Relaxed structures: F-43m CdS(100) on Pm-3m Mg3NF3(100)

2 cells of CdS(100) on 2 of Mg3NF3(100), with [001] along [011]; the film is strained by +0.9% and +0.9% in the plane and −1.4% along its normal. The learned potential PET-MAD placed the film on the substrate, for up to three pairs of terminations. DFT then relaxed up to 6 Å on each side of the interface, with the rest of the substrate held and the rest of the film rigid, and the same atoms of each slab alone.

The interface (16 Cd, 30 F, 30 Mg, 10 N and 16 S atoms), relaxed in r2SCAN+rVV10:
102
Lattice="4.1812 4.1812 0 -4.1812 4.1812 0 0 0 56" pbc="T T F"
F -0.005 2.088 6.886
F -2.097 4.179 6.885
F 2.084 4.179 6.885
F -0.005 6.27 6.886
Mg 2.087 2.087 6.955
Mg 2.087 6.268 6.955
Mg -0.003 2.087 8.982
N 2.087 2.088 9.008
Mg -2.096 4.179 8.981
F -0.003 4.179 9.02
Mg 2.085 4.179 8.981
F 4.178 4.179 9.02
Mg -0.004 6.269 8.982
N 2.087 6.269 9.008
F -0.002 2.089 11.1
Mg 2.089 2.089 11.099
F -2.094 4.18 11.1
F 2.087 4.18 11.1
F -0.002 6.271 11.1
Mg 2.089 6.271 11.099
F 0 0 13.195
N -2.091 2.091 13.195
Mg 0 2.091 13.195
N 2.091 2.091 13.195
Mg -2.091 4.181 13.195
F 0 4.181 13.195
Mg 2.091 4.181 13.195
Mg 0 6.272 13.195
Mg -2.091 2.091 15.286
F 0 2.091 15.286
Mg 2.091 2.091 15.286
F -2.091 4.181 15.286
F 2.091 4.181 15.286
F 0 6.272 15.286
F 0 0 17.376
N -2.091 2.091 17.376
Mg 0 2.091 17.376
N 2.091 2.091 17.376
Mg -2.091 4.181 17.376
F 0 4.181 17.376
Mg 2.091 4.181 17.376
Mg 0 6.272 17.376
Mg -2.091 2.091 19.467
F 0 2.091 19.467
Mg 2.091 2.091 19.467
F -2.091 4.181 19.467
F 2.091 4.181 19.467
F 0 6.272 19.467
F 0 0.001 21.567
N -2.09 2.091 21.56
Mg -0.005 2.091 21.581
N 2.091 2.091 21.569
Mg -2.09 4.177 21.556
F 0 4.182 21.568
Mg 2.091 4.187 21.555
Mg 0.005 6.272 21.581
Mg 2.092 2.092 23.648
Mg -2.091 2.091 23.673
F -0.037 2.092 23.676
F -2.09 4.143 23.67
F 2.091 4.222 23.67
F 0.038 6.272 23.674
N 2.091 2.092 25.68
Mg 2.091 4.139 25.702
Mg -2.09 4.226 25.7
F 0 0.002 25.916
N -2.09 2.092 25.855
F 0 4.183 25.916
Mg 0.069 2.093 25.965
Mg -0.068 6.274 25.97
Cd -2.087 2.098 28.142
S 0.253 2.102 28.745
S -0.246 6.283 28.746
Cd 0.005 0.012 30.2
Cd 0.004 4.192 30.2
S -2.086 4.183 31.645
S 2.095 4.206 31.644
Cd -2.085 2.104 33.079
Cd 2.096 2.104 33.079
S 0.006 2.104 34.525
S 0.006 6.286 34.525
Cd 0.006 0.014 35.97
Cd 0.006 4.195 35.97
S -2.085 4.195 37.416
S 2.096 4.195 37.416
Cd -2.085 2.104 38.861
Cd 2.096 2.104 38.861
S 0.006 2.104 40.307
S 0.006 6.286 40.307
Cd 0.006 0.014 41.752
Cd 0.006 4.195 41.752
S -2.085 4.195 43.197
S 2.096 4.195 43.197
Cd -2.085 2.104 44.643
Cd 2.096 2.104 44.643
S 0.018 2.111 46.072
S -0.007 6.294 46.073
Cd 0.009 0.02 47.541
Cd 0 4.201 47.536
S -2.085 3.973 49.013
S 2.093 4.447 49.002
Cd 2.094 2.12 49.191

The strained slab of F-43m CdS(100) alone (16 Cd and 16 S atoms), relaxed in r2SCAN+rVV10:
32
Lattice="4.1812 4.1812 0 -4.1812 4.1812 0 0 0 34.56" pbc="T T F"
Cd -2.082 2.103 6.947
S 0.245 2.11 7.134
S -0.228 6.293 7.137
Cd 0.006 0.02 8.607
Cd 0.006 4.199 8.604
S -2.085 4.191 10.071
S 2.096 4.216 10.071
Cd -2.085 2.112 11.501
Cd 2.096 2.112 11.501
S 0.005 2.112 12.946
S 0.005 6.294 12.946
Cd 0.005 0.022 14.391
Cd 0.005 4.203 14.391
S -2.085 4.203 15.837
S 2.096 4.203 15.837
Cd -2.085 2.112 17.282
Cd 2.096 2.112 17.282
S 0.005 2.112 18.728
S 0.005 6.294 18.728
Cd 0.005 0.022 20.173
Cd 0.005 4.203 20.173
S -2.085 4.203 21.619
S 2.096 4.203 21.619
Cd -2.085 2.112 23.064
Cd 2.096 2.112 23.064
S 0.018 2.119 24.494
S -0.008 6.302 24.494
Cd 0.008 0.028 25.962
Cd 0 4.209 25.957
S -2.085 3.981 27.434
S 2.092 4.455 27.424
Cd 2.094 2.128 27.613

The interface (16 Cd, 30 F, 30 Mg, 10 N and 16 S atoms), relaxed in r2SCAN+rVV10:
102
Lattice="4.1812 4.1812 0 -4.1812 4.1812 0 0 0 56" pbc="T T F"
F -0.005 4.178 6.9
F 4.177 4.178 6.9
Mg -0.005 2.087 7.11
N 2.085 2.088 7.149
Mg -2.096 4.178 7.111
Mg 2.086 4.178 7.111
Mg -0.005 6.269 7.11
N 2.085 6.269 7.149
F -0.003 2.087 9.248
Mg 2.087 2.088 9.241
F -2.095 4.179 9.248
F 2.086 4.179 9.248
F -0.003 6.269 9.248
Mg 2.087 6.269 9.241
Mg -0.001 2.089 11.343
N 2.09 2.089 11.35
Mg -2.091 4.18 11.342
Mg 2.09 4.18 11.342
Mg -0.001 6.27 11.343
N 2.09 6.271 11.35
F 0 0 11.354
F 0 4.181 11.354
Mg -2.091 2.091 13.445
F 0 2.091 13.445
Mg 2.091 2.091 13.445
F -2.091 4.181 13.445
F 2.091 4.181 13.445
F 0 6.272 13.445
F 0 0 15.535
N -2.091 2.091 15.535
Mg 0 2.091 15.535
N 2.091 2.091 15.535
Mg -2.091 4.181 15.535
F 0 4.181 15.535
Mg 2.091 4.181 15.535
Mg 0 6.272 15.535
Mg -2.091 2.091 17.626
F 0 2.091 17.626
Mg 2.091 2.091 17.626
F -2.091 4.181 17.626
F 2.091 4.181 17.626
F 0 6.272 17.626
F 0 0 19.717
N -2.091 2.091 19.717
Mg 0 2.091 19.717
N 2.091 2.091 19.717
Mg -2.091 4.181 19.717
F 0 4.181 19.717
Mg 2.091 4.181 19.717
Mg 0 6.272 19.717
Mg -2.08 2.091 21.817
F 0 2.091 21.813
Mg 2.081 2.091 21.817
F -2.09 4.182 21.816
F 2.091 4.182 21.816
F 0 6.272 21.812
F 0.001 0.004 23.899
N -2.085 2.092 23.912
Mg 0.001 2.092 23.927
N 2.087 2.092 23.912
Mg -2.09 4.182 23.939
F 0.001 4.179 23.898
Mg 2.091 4.182 23.939
Mg 0.001 6.273 23.882
F 0.001 6.273 25.948
F -2.09 4.183 26.021
F 2.091 4.183 26.021
Mg -1.977 6.273 25.983
Mg 1.978 6.273 25.983
F 0.001 2.091 26.091
Cd 0.001 2.098 28.362
S -1.832 6.278 28.688
S 1.835 6.278 28.688
Cd -2.089 4.188 30.129
Cd 2.092 4.187 30.129
S 0.001 0.021 31.584
S 0.002 4.174 31.583
Cd 0.002 2.097 33.024
Cd 0.002 6.278 33.024
S -2.089 2.097 34.469
S 2.093 2.097 34.469
Cd -2.089 4.188 35.915
Cd 2.093 4.188 35.915
S 0.002 0.006 37.36
S 0.002 4.188 37.36
Cd 0.002 2.097 38.806
Cd 0.002 6.278 38.806
S -2.089 2.097 40.251
S 2.093 2.097 40.251
Cd -2.089 4.188 41.697
Cd 2.093 4.188 41.697
S 0.002 0.006 43.142
S 0.002 4.188 43.142
Cd 0.002 2.097 44.588
Cd 0.002 6.278 44.588
S -2.101 2.106 46.017
S -2.076 6.285 46.017
Cd -2.086 4.194 47.486
Cd 2.087 4.194 47.481
S -0.002 0.258 48.947
S 0.002 3.966 48.958
Cd 0 6.294 49.136

The interface (16 Cd, 30 F, 30 Mg, 10 N and 16 S atoms), relaxed in r2SCAN+rVV10:
102
Lattice="4.1812 4.1812 0 -4.1812 4.1812 0 0 0 60.48" pbc="T T F"
F -0.005 4.178 7.676
F 4.177 4.178 7.676
Mg -0.005 2.087 7.886
N 2.085 2.088 7.924
Mg -2.096 4.178 7.886
Mg 2.086 4.178 7.886
Mg -0.005 6.269 7.886
N 2.085 6.269 7.924
F -0.003 2.087 10.023
Mg 2.087 2.088 10.016
F -2.095 4.179 10.023
F 2.086 4.179 10.023
F -0.003 6.269 10.023
Mg 2.087 6.269 10.016
F 0 0 12.129
Mg -0.001 2.089 12.118
N 2.09 2.089 12.125
Mg -2.091 4.18 12.117
F 0 4.181 12.129
Mg 2.09 4.18 12.117
Mg -0.001 6.27 12.118
N 2.09 6.271 12.125
Mg -2.091 2.091 14.22
F 0 2.091 14.22
Mg 2.091 2.091 14.22
F -2.091 4.181 14.22
F 2.091 4.181 14.22
F 0 6.272 14.22
F 0 0 16.311
N -2.091 2.091 16.311
Mg 0 2.091 16.311
N 2.091 2.091 16.311
Mg -2.091 4.181 16.311
F 0 4.181 16.311
Mg 2.091 4.181 16.311
Mg 0 6.272 16.311
Mg -2.091 2.091 18.401
F 0 2.091 18.401
Mg 2.091 2.091 18.401
F -2.091 4.181 18.401
F 2.091 4.181 18.401
F 0 6.272 18.401
F 0 0 20.492
N -2.091 2.091 20.492
Mg 0 2.091 20.492
N 2.091 2.091 20.492
Mg -2.091 4.181 20.492
F 0 4.181 20.492
Mg 2.091 4.181 20.492
Mg 0 6.272 20.492
Mg -2.09 2.091 22.6
F -0.002 2.09 22.588
F -2.089 4.176 22.588
F 2.095 4.188 22.588
Mg -2.085 6.272 22.591
F 0.009 6.274 22.585
N -2.088 2.092 24.709
Mg 0.004 2.092 24.708
F -4.175 4.182 24.669
Mg -2.084 4.18 24.717
F 0.006 4.183 24.672
Mg 2.097 4.186 24.717
N -2.079 6.273 24.662
Mg 0.009 6.273 24.715
Mg -2.086 6.274 26.699
Mg -2.092 2.092 26.807
F 0.056 2.093 26.757
F 2.096 4.145 26.814
F -2.084 4.221 26.814
F -0.024 6.273 26.823
S -1.433 2.094 29.374
Cd -2.261 3.739 30.907
Cd 1.919 4.628 30.904
S -0.083 4.211 32.298
S 4.097 4.157 32.298
Cd 0.023 2.093 33.74
Cd -0.011 6.274 33.787
S -2.092 2.093 35.193
S 2.09 2.093 35.193
Cd -2.092 4.184 36.638
Cd 2.09 4.184 36.638
S -0.001 0.003 38.084
S -0.001 4.184 38.084
Cd -0.001 2.093 39.529
Cd -0.001 6.275 39.529
S -2.092 2.093 40.974
S 2.09 2.093 40.974
Cd -2.092 4.184 42.42
Cd 2.09 4.184 42.42
S -0.001 0.003 43.865
S -0.001 4.184 43.865
Cd -0.001 2.093 45.311
Cd -0.001 6.275 45.311
S -2.092 2.093 46.756
S 2.09 2.093 46.756
Cd -2.086 4.162 48.193
Cd 2.09 4.203 48.189
S 0 0.011 49.639
S 0.003 4.192 49.645
Cd 0.476 2.101 51.019
Cd -0.478 6.289 51.02
S -2.09 6.258 52.768

The strained slab of F-43m CdS(100) alone (16 Cd and 16 S atoms), relaxed in r2SCAN+rVV10:
32
Lattice="4.1812 4.1812 0 -4.1812 4.1812 0 0 0 38.4" pbc="T T F"
S 1.945 6.265 7.41
Cd -2.03 3.704 9.143
Cd 2.155 4.657 9.151
S -4.141 4.188 10.531
S 0.035 4.175 10.527
Cd 0.035 2.093 11.985
Cd -0.007 6.27 11.974
S -2.074 2.092 13.414
S -2.074 6.274 13.414
Cd -2.074 4.183 14.86
Cd 2.107 4.183 14.86
S -4.165 4.183 16.305
S 0.016 4.183 16.305
Cd 0.016 2.092 17.75
Cd 0.016 6.274 17.75
S -2.074 2.092 19.196
S -2.074 6.274 19.196
Cd -2.074 4.183 20.641
Cd 2.107 4.183 20.641
S -4.165 4.183 22.087
S 0.016 4.183 22.087
Cd 0.016 2.092 23.532
Cd 0.016 6.274 23.532
S -2.074 2.092 24.978
S -2.074 6.274 24.978
Cd -2.069 4.161 26.414
Cd 2.107 4.202 26.41
S -4.164 4.191 27.861
S 0.021 4.191 27.866
Cd 0.493 2.1 29.24
Cd -0.461 6.288 29.241
S -2.072 6.257 30.989
